Relaxed crystal structures

Li4CaO3 (R-3m), relaxed in r2SCAN:
{"group": "R-3m", "cell": {"a": 3.301, "c": 24.197}, "sites": [["Ca", "3a", 0, 0, 0], ["Li", "6c", 0, 0, 0.4196], ["Li", "6c", 0, 0, 0.1938], ["O", "3b", 0, 0, 0.5], ["O", "6c", 0, 0, 0.2753]]}

CaB2O4 (C2), relaxed in r2SCAN:
{"group": "C2", "cell": {"a": 7.719, "b": 4.371, "c": 7.454, "beta": 91.93}, "sites": [["Ca", "4c", -0.0149, 0, 0.2577], ["B", "4c", 0.6672, -0.044, 0.0556], ["B", "4c", 0.6666, 0.0135, 0.4407], ["O", "4c", 0.6682, 0.0807, 0.2428], ["O", "2a", 0, 0.3118, 0], ["O", "4c", 0.7995, 0.7111, 0.0646], ["O", "2b", 0, 0.6317, 0.5], ["O", "4c", 0.8135, 0.1859, 0.5232]]}
